Relaxed crystal structures

KNaCr2O4 (Imma), relaxed in r2SCAN:
{"group": "Imma", "cell": {"a": 6.194, "b": 6.39, "c": 8.924}, "sites": [["Na", "4a", 0, 0, 0], ["K", "4c", 0.25, 0.25, 0.25], ["Cr", "4b", 0, 0, 0.5], ["Cr", "4d", 0.25, 0.25, 0.75], ["O", "8h", 0, 0.9513, 0.2698], ["O", "8i", 0.2848, 0.25, 0.9766]]}

Na2MnVO4 (Pc), relaxed in r2SCAN:
{"group": "Pn", "cell": {"a": 6.991, "b": 5.873, "c": 5.424, "beta": 90.97}, "sites": [["Mn", "2a", 0.13, 0.8149, 0], ["V", "2a", 0.3742, 0.3199, 0.0082], ["Na", "2a", 0.1234, 0.1667, 0.4964], ["Na", "2a", 0.379, 0.6696, 0.4956], ["O", "2a", 0.0808, 0.7994, 0.3649], ["O", "2a", 0.3926, 0.3114, 0.3375], ["O", "2a", 0.1708, 0.1474, 0.9225], ["O", "2a", 0.3577, 0.6162, 0.9267]]}

NaLiCr2S4 (Imma), relaxed in r2SCAN:
{"group": "Imma", "cell": {"a": 7.191, "b": 7.275, "c": 10.23}, "sites": [["Li", "4a", 0, 0, 0], ["Na", "4c", 0.25, 0.25, 0.25], ["Cr", "4b", 0, 0, 0.5], ["Cr", "4d", 0.25, 0.25, 0.75], ["S", "8h", 0, 0.9725, 0.2599], ["S", "8i", 0.2694, 0.25, 0.9864]]}

NaCrOS (I41md), relaxed in r2SCAN:
{"group": "I4_1md", "cell": {"a": 6.704, "c": 9.671}, "sites": [["Cr", "8b", 0, 0.2273, 0.125], ["Na", "8b", 0, 0.2909, 0.6076], ["O", "8b", 0, 0.2964, 0.3612], ["S", "8b", 0, 0.2313, 0.885]]}
